Relaxed structures from a DFT study of N on C's site at the Si core of the Lomer edge dislocation in SiC (F-43m)

They can include metastable forms and reference structures, such as a clean host or a free molecule. Learned potentials proposed many of the starting structures, and made any amorphous part.

The defect in the dipole's cell (C279NSi280, charge +1), relaxed in r2SCAN:
560
Lattice="15.3561 -15.482 -1.5404 15.3562 15.482 1.5401 0 0 12.3218" pbc="T T T"
Si 15.314 -13.819 0
C 13.917 -12.652 0
C 16.971 -12.725 0
Si 15.747 -9.397 0
Si 18.829 -9.442 0
Si 12.737 -9.32 0
Si 9.729 -9.211 0
C 20.432 -8.353 0
C 14.275 -8.264 0
C 17.314 -8.305 0
C 8.187 -8.197 0
C 11.268 -8.206 0
Si 6.649 -5.173 0
Si 9.726 -5.161 0.003
Si 12.735 -5.073 0
Si 15.732 -4.99 0
Si 18.821 -4.948 0
Si 21.966 -4.879 0
Si 25.121 -4.879 0
C 8.174 -4.164 0.007
C 11.192 -4.057 0
C 5.194 -4.046 0.008
C 14.161 -3.906 0
C 17.214 -3.86 0
C 20.339 -3.791 0
C 26.75 -3.791 0
C 23.544 -3.693 0
Si 7.05 -1.034 -0.013
Si 9.347 -1.046 -0.001
Si 4.174 -0.674 -0.008
Si 12.201 -0.677 -0.002
Si 1.125 -0.581 -0.002
Si 15.251 -0.583 0
Si 18.355 -0.516 0
Si 28.733 -0.515 -0.001
Si 21.551 -0.366 0
Si 25.537 -0.365 0
C 15.069 -14.906 1.54
Si 14.073 -11.564 1.54
Si 17.123 -11.631 1.54
C 18.762 -10.563 1.54
C 15.665 -10.489 1.54
C 12.677 -10.374 1.54
Si 8.188 -7.191 1.54
Si 11.272 -7.188 1.54
Si 14.287 -7.196 1.54
Si 17.326 -7.193 1.54
Si 20.435 -7.203 1.54
Si 23.544 -7.206 1.54
C 6.641 -6.18 1.54
C 9.73 -6.174 1.54
C 12.775 -6.117 1.54
C 15.786 -6.082 1.54
C 18.867 -6.075 1.54
C 21.988 -6.036 1.54
Si 8.2 -3.188 1.54
Si 5.249 -3.025 1.54
Si 11.125 -3.021 1.54
Si 14.04 -2.823 1.54
Si 17.096 -2.759 1.54
Si 20.256 -2.667 1.54
Si 26.833 -2.667 1.54
Si 23.544 -2.538 1.54
N 6.782 -2.071 1.54
C 9.585 -2.053 1.54
C 3.97 -1.752 1.54
C 12.434 -1.757 1.54
C 15.46 -1.67 1.54
C 18.557 -1.612 1.54
C 28.534 -1.611 1.54
C 21.771 -1.481 1.54
C 25.318 -1.481 1.54
Si 6.244 1.446 1.54
Si 10.136 1.441 1.54
Si 3.049 1.6 1.54
Si 13.327 1.6 1.54
Si 16.417 1.662 1.54
Si 19.439 1.757 1.54
Si 27.649 1.758 1.54
Si 22.255 2.083 1.54
Si 24.833 2.084 1.54
C 8.182 2.408 1.54
C 4.785 2.652 1.54
C 11.591 2.655 1.54
C 14.761 2.758 1.54
C 17.815 2.829 1.54
C 20.701 3.047 1.54
C 26.387 3.047 1.54
C 23.544 3.321 1.54
Si 6.622 5.949 1.54
Si 9.752 5.947 1.54
Si 12.903 6.04 1.54
Si 15.984 6.085 1.54
Si 18.993 6.16 1.54
Si 22.002 6.27 1.54
C 8.187 7.111 1.54
C 11.299 7.129 1.54
C 14.418 7.178 1.54
C 17.457 7.219 1.541
C 20.461 7.273 1.54
Si 18.998 10.411 1.544
Si 12.911 10.534 1.54
Si 16 10.493 1.54
C 14.52 11.623 1.54
C 17.574 11.578 1.54
Si 15.313 -13.82 3.081
C 13.916 -12.652 3.08
C 16.97 -12.725 3.08
Si 15.747 -9.397 3.08
Si 18.829 -9.442 3.08
Si 12.737 -9.32 3.08
Si 9.729 -9.211 3.081
C 20.432 -8.354 3.08
C 14.275 -8.264 3.08
C 17.314 -8.306 3.08
C 8.187 -8.197 3.081
C 11.268 -8.206 3.08
Si 6.649 -5.173 3.08
Si 9.726 -5.161 3.078
Si 12.735 -5.073 3.081
Si 15.732 -4.99 3.081
Si 18.821 -4.949 3.081
Si 21.966 -4.879 3.081
Si 25.121 -4.879 3.08
C 8.174 -4.164 3.074
C 11.192 -4.057 3.08
C 5.194 -4.046 3.073
C 14.161 -3.906 3.081
C 17.214 -3.86 3.08
C 20.339 -3.791 3.08
C 26.75 -3.791 3.08
C 23.544 -3.693 3.08
Si 7.05 -1.034 3.093
Si 9.347 -1.046 3.082
Si 4.174 -0.674 3.089
Si 12.201 -0.677 3.082
Si 1.125 -0.581 3.083
Si 15.251 -0.583 3.081
Si 18.355 -0.516 3.081
Si 28.733 -0.515 3.081
Si 21.551 -0.366 3.081
Si 25.537 -0.365 3.08
C 5.904 0.357 3.064
C 10.466 0.378 3.079
C 2.802 0.515 3.08
C 13.573 0.517 3.08
C 16.663 0.576 3.08
C 19.761 0.672 3.08
C 27.328 0.673 3.08
C 22.725 1.067 3.08
C 24.362 1.067 3.08
Si 8.186 3.582 3.082
Si 4.91 3.764 3.08
Si 11.466 3.763 3.081
Si 14.608 3.851 3.081
Si 17.657 3.917 3.081
Si 20.609 4.097 3.08
Si 26.479 4.098 3.08
Si 23.544 4.285 3.08
C 6.597 4.784 3.081
C 9.777 4.782 3.08
C 12.97 4.921 3.08
C 16.067 4.993 3.081
C 19.054 5.107 3.081
C 22.013 5.268 3.08
C 25.074 5.268 3.08
Si 11.296 8.279 3.081
Si 14.406 8.289 3.081
Si 17.444 8.285 3.08
Si 20.458 8.288 3.081
C 9.743 9.446 3.081
C 12.865 9.407 3.081
C 15.946 9.401 3.08
C 18.958 9.366 3.08
Si 14.639 12.723 3.081
Si 17.697 12.657 3.081
C 16.283 13.815 3.081
C 15.066 -14.905 4.621
Si 14.073 -11.564 4.621
Si 17.123 -11.631 4.621
C 18.762 -10.564 4.619
C 15.664 -10.49 4.62
C 12.676 -10.374 4.621
Si 8.187 -7.187 4.621
Si 11.271 -7.186 4.619
Si 14.287 -7.196 4.621
Si 17.326 -7.194 4.621
Si 20.435 -7.203 4.621
Si 23.543 -7.207 4.621
C 6.641 -6.176 4.62
C 9.728 -6.171 4.618
C 12.775 -6.117 4.62
C 15.787 -6.083 4.621
C 18.867 -6.075 4.621
C 21.988 -6.036 4.621
Si 8.19 -3.176 4.625
Si 5.244 -3.015 4.626
Si 11.127 -3.017 4.623
Si 14.043 -2.822 4.621
Si 17.097 -2.759 4.621
Si 20.257 -2.667 4.621
Si 26.83 -2.667 4.621
Si 23.543 -2.537 4.621
C 6.769 -2.052 4.605
C 9.6 -2.048 4.62
C 3.929 -1.758 4.622
C 12.444 -1.758 4.621
C 15.464 -1.67 4.621
C 18.559 -1.612 4.621
C 28.529 -1.611 4.621
C 21.771 -1.481 4.621
C 25.316 -1.481 4.621
Si 6.245 1.435 4.623
Si 10.139 1.438 4.623
Si 3.048 1.599 4.622
Si 13.328 1.599 4.622
Si 16.418 1.662 4.621
Si 19.439 1.757 4.621
Si 27.649 1.758 4.621
Si 22.255 2.083 4.621
Si 24.833 2.084 4.621
C 8.184 2.406 4.62
C 4.786 2.647 4.615
C 11.592 2.655 4.62
C 14.762 2.758 4.621
C 17.815 2.83 4.621
C 20.701 3.047 4.621
C 26.386 3.047 4.621
C 23.544 3.321 4.621
Si 6.622 5.948 4.621
Si 9.752 5.947 4.621
Si 12.903 6.04 4.621
Si 15.984 6.085 4.621
Si 18.993 6.16 4.621
Si 22.002 6.27 4.621
C 8.187 7.111 4.621
C 11.299 7.129 4.621
C 14.418 7.178 4.621
C 17.457 7.219 4.62
C 20.461 7.273 4.621
Si 18.998 10.411 4.617
Si 12.911 10.533 4.621
Si 16 10.493 4.621
C 14.52 11.623 4.621
C 17.574 11.578 4.621
Si 15.312 -13.819 6.161
C 13.915 -12.651 6.161
C 16.969 -12.725 6.161
Si 15.747 -9.397 6.161
Si 18.83 -9.444 6.161
Si 12.736 -9.319 6.16
Si 9.729 -9.209 6.161
C 20.432 -8.354 6.161
C 14.276 -8.264 6.161
C 17.315 -8.307 6.161
C 8.187 -8.194 6.161
C 11.268 -8.205 6.16
Si 6.648 -5.164 6.162
Si 9.726 -5.162 6.162
Si 12.736 -5.072 6.161
Si 15.733 -4.99 6.161
Si 18.821 -4.949 6.161
Si 21.966 -4.879 6.161
Si 25.12 -4.879 6.161
C 8.185 -4.176 6.16
C 5.179 -4.057 6.16
C 11.195 -4.057 6.161
C 14.163 -3.906 6.161
C 17.215 -3.861 6.161
C 20.339 -3.791 6.161
C 26.748 -3.791 6.161
C 23.544 -3.693 6.161
Si 7.039 -1.036 6.161
Si 9.34 -1.038 6.164
Si 4.174 -0.675 6.164
Si 12.201 -0.676 6.162
Si 1.122 -0.582 6.162
Si 15.252 -0.583 6.161
Si 18.356 -0.516 6.161
Si 28.731 -0.516 6.161
Si 21.551 -0.366 6.161
Si 25.536 -0.365 6.161
C 5.898 0.375 6.159
C 10.476 0.377 6.161
C 2.799 0.516 6.161
C 13.576 0.516 6.161
C 16.664 0.576 6.161
C 19.761 0.672 6.161
C 27.326 0.673 6.161
C 22.725 1.067 6.161
C 24.362 1.068 6.161
Si 8.186 3.58 6.162
Si 4.91 3.76 6.16
Si 11.467 3.763 6.161
Si 14.608 3.851 6.161
Si 17.658 3.917 6.161
Si 20.609 4.097 6.161
Si 26.478 4.098 6.161
Si 23.544 4.285 6.161
C 6.597 4.782 6.16
C 9.777 4.782 6.161
C 12.97 4.921 6.161
C 16.068 4.993 6.161
C 19.054 5.107 6.161
C 22.013 5.268 6.161
C 25.074 5.269 6.161
Si 11.296 8.279 6.161
Si 14.406 8.289 6.161
Si 17.445 8.287 6.159
Si 20.459 8.292 6.161
C 9.743 9.446 6.161
C 12.865 9.407 6.161
C 15.946 9.401 6.16
C 18.96 9.369 6.158
Si 14.633 12.724 6.162
Si 17.686 12.661 6.164
C 16.267 13.813 6.161
C 15.066 -14.905 7.701
Si 14.073 -11.563 7.701
Si 17.123 -11.631 7.701
C 18.762 -10.564 7.703
C 15.664 -10.489 7.701
C 12.676 -10.372 7.701
Si 8.187 -7.185 7.701
Si 11.272 -7.187 7.701
Si 14.287 -7.196 7.701
Si 17.326 -7.194 7.701
Si 20.435 -7.203 7.701
Si 23.543 -7.207 7.701
C 6.64 -6.175 7.701
C 9.732 -6.174 7.701
C 12.776 -6.117 7.701
C 15.787 -6.083 7.701
C 18.867 -6.076 7.701
C 21.988 -6.036 7.701
Si 8.188 -3.175 7.701
Si 5.248 -3.016 7.701
Si 11.127 -3.016 7.701
Si 14.043 -2.822 7.701
Si 17.098 -2.759 7.701
Si 20.257 -2.667 7.701
Si 26.83 -2.667 7.701
Si 23.543 -2.538 7.701
C 6.771 -2.05 7.701
C 9.603 -2.049 7.701
C 3.929 -1.758 7.701
C 12.445 -1.758 7.701
C 15.464 -1.67 7.701
C 18.559 -1.612 7.701
C 28.528 -1.612 7.701
C 21.771 -1.481 7.701
C 25.316 -1.481 7.701
Si 6.238 1.439 7.701
Si 10.141 1.438 7.701
Si 3.046 1.6 7.701
Si 13.329 1.599 7.701
Si 16.419 1.662 7.701
Si 19.439 1.757 7.701
Si 27.648 1.758 7.701
Si 22.255 2.084 7.701
Si 24.832 2.084 7.701
C 8.185 2.408 7.701
C 4.782 2.653 7.701
C 11.594 2.655 7.701
C 14.763 2.758 7.701
C 17.816 2.83 7.701
C 20.701 3.047 7.701
C 26.386 3.048 7.701
C 23.544 3.321 7.701
Si 6.622 5.947 7.701
Si 9.752 5.946 7.701
Si 12.903 6.04 7.701
Si 15.984 6.086 7.701
Si 18.994 6.161 7.701
Si 22.002 6.272 7.701
C 8.187 7.11 7.701
C 11.299 7.128 7.701
C 14.418 7.178 7.701
C 17.457 7.22 7.7
C 20.461 7.275 7.701
Si 18.995 10.41 7.702
Si 12.909 10.533 7.701
Si 15.997 10.493 7.702
C 14.516 11.622 7.701
C 17.567 11.576 7.701
Si 15.313 -13.819 9.241
C 13.916 -12.652 9.242
C 16.97 -12.725 9.242
Si 15.747 -9.397 9.241
Si 18.829 -9.442 9.242
Si 12.736 -9.319 9.242
Si 9.729 -9.209 9.242
C 20.432 -8.354 9.241
C 14.275 -8.264 9.242
C 17.314 -8.305 9.241
C 8.187 -8.194 9.242
C 11.267 -8.204 9.243
Si 6.648 -5.164 9.241
Si 9.726 -5.162 9.241
Si 12.736 -5.072 9.241
Si 15.733 -4.99 9.241
Si 18.821 -4.949 9.241
Si 21.966 -4.879 9.241
Si 25.12 -4.879 9.241
C 8.185 -4.176 9.242
C 5.179 -4.057 9.243
C 11.195 -4.057 9.242
C 14.163 -3.906 9.241
C 17.215 -3.861 9.241
C 20.339 -3.791 9.241
C 26.748 -3.791 9.241
C 23.544 -3.693 9.241
Si 7.039 -1.036 9.241
Si 9.34 -1.038 9.239
Si 4.174 -0.675 9.239
Si 12.201 -0.676 9.24
Si 1.122 -0.582 9.241
Si 15.252 -0.583 9.241
Si 18.356 -0.516 9.241
Si 28.731 -0.516 9.241
Si 21.551 -0.366 9.241
Si 25.536 -0.365 9.241
C 5.898 0.375 9.243
C 10.476 0.377 9.242
C 2.799 0.516 9.242
C 13.576 0.516 9.241
C 16.664 0.576 9.241
C 19.761 0.672 9.241
C 27.326 0.673 9.241
C 22.725 1.067 9.241
C 24.362 1.067 9.241
Si 8.186 3.58 9.241
Si 4.91 3.76 9.243
Si 11.467 3.763 9.241
Si 14.609 3.852 9.241
Si 17.658 3.917 9.241
Si 20.609 4.098 9.241
Si 26.478 4.099 9.241
Si 23.544 4.286 9.241
C 6.597 4.782 9.242
C 9.777 4.782 9.242
C 12.971 4.921 9.242
C 16.068 4.994 9.242
C 19.054 5.108 9.242
C 22.013 5.269 9.241
C 25.073 5.27 9.241
Si 11.295 8.278 9.241
Si 14.405 8.289 9.242
Si 17.443 8.286 9.242
Si 20.458 8.294 9.241
C 9.743 9.446 9.241
C 12.864 9.407 9.242
C 15.944 9.4 9.242
C 18.955 9.366 9.242
Si 14.632 12.723 9.241
Si 17.687 12.661 9.241
C 16.266 13.812 9.241
C 15.069 -14.906 10.782
Si 14.073 -11.564 10.782
Si 17.123 -11.631 10.782
C 18.762 -10.563 10.782
C 15.665 -10.489 10.782
C 12.676 -10.374 10.782
Si 8.187 -7.187 10.782
Si 11.271 -7.186 10.783
Si 14.287 -7.196 10.782
Si 17.326 -7.193 10.782
Si 20.435 -7.203 10.781
Si 23.543 -7.206 10.781
C 6.641 -6.176 10.782
C 9.728 -6.171 10.785
C 12.775 -6.117 10.782
C 15.787 -6.082 10.782
C 18.867 -6.075 10.782
C 21.988 -6.036 10.782
Si 8.189 -3.176 10.777
Si 5.244 -3.015 10.777
Si 11.127 -3.017 10.78
Si 14.043 -2.822 10.781
Si 17.097 -2.759 10.781
Si 20.257 -2.667 10.781
Si 26.83 -2.667 10.781
Si 23.543 -2.537 10.781
C 6.769 -2.052 10.798
C 9.6 -2.048 10.782
C 3.929 -1.758 10.781
C 12.444 -1.758 10.781
C 15.464 -1.67 10.782
C 18.559 -1.612 10.782
C 28.529 -1.611 10.782
C 21.771 -1.481 10.782
C 25.316 -1.481 10.782
Si 6.245 1.435 10.78
Si 10.139 1.438 10.779
Si 3.048 1.599 10.781
Si 13.328 1.599 10.781
Si 16.418 1.662 10.781
Si 19.439 1.757 10.781
Si 27.649 1.758 10.781
Si 22.255 2.084 10.781
Si 24.833 2.084 10.781
C 8.184 2.406 10.782
C 4.786 2.647 10.788
C 11.593 2.655 10.782
C 14.762 2.758 10.782
C 17.815 2.83 10.782
C 20.701 3.047 10.781
C 26.386 3.048 10.781
C 23.544 3.321 10.781
Si 6.622 5.948 10.781
Si 9.752 5.947 10.781
Si 12.903 6.04 10.782
Si 15.984 6.086 10.782
Si 18.994 6.161 10.782
Si 22.002 6.272 10.782
C 8.187 7.111 10.782
C 11.299 7.129 10.782
C 14.418 7.178 10.782
C 17.457 7.22 10.783
C 20.461 7.275 10.782
Si 18.995 10.41 10.781
Si 12.909 10.533 10.782
Si 15.997 10.493 10.781
C 14.516 11.622 10.782
C 17.567 11.576 10.782
C 5.904 0.357 12.339
C 10.466 0.378 12.323
C 2.802 0.515 12.323
C 13.573 0.517 12.322
C 16.663 0.576 12.322
C 19.761 0.672 12.322
C 27.328 0.673 12.322
C 22.725 1.067 12.322
C 24.362 1.067 12.322
Si 8.186 3.582 12.321
Si 4.91 3.764 12.322
Si 11.466 3.763 12.322
Si 14.608 3.851 12.322
Si 17.657 3.917 12.322
Si 20.609 4.097 12.322
Si 26.478 4.099 12.322
Si 23.544 4.285 12.322
C 6.597 4.784 12.322
C 9.777 4.782 12.322
C 12.97 4.921 12.322
C 16.067 4.993 12.322
C 19.054 5.107 12.322
C 22.013 5.268 12.321
C 25.074 5.269 12.321
Si 11.296 8.279 12.322
Si 14.406 8.289 12.322
Si 17.445 8.287 12.324
Si 20.459 8.292 12.322
C 9.743 9.446 12.322
C 12.865 9.407 12.322
C 15.946 9.401 12.322
C 18.96 9.369 12.325
Si 14.633 12.724 12.321
Si 17.686 12.661 12.319
C 16.267 13.813 12.322
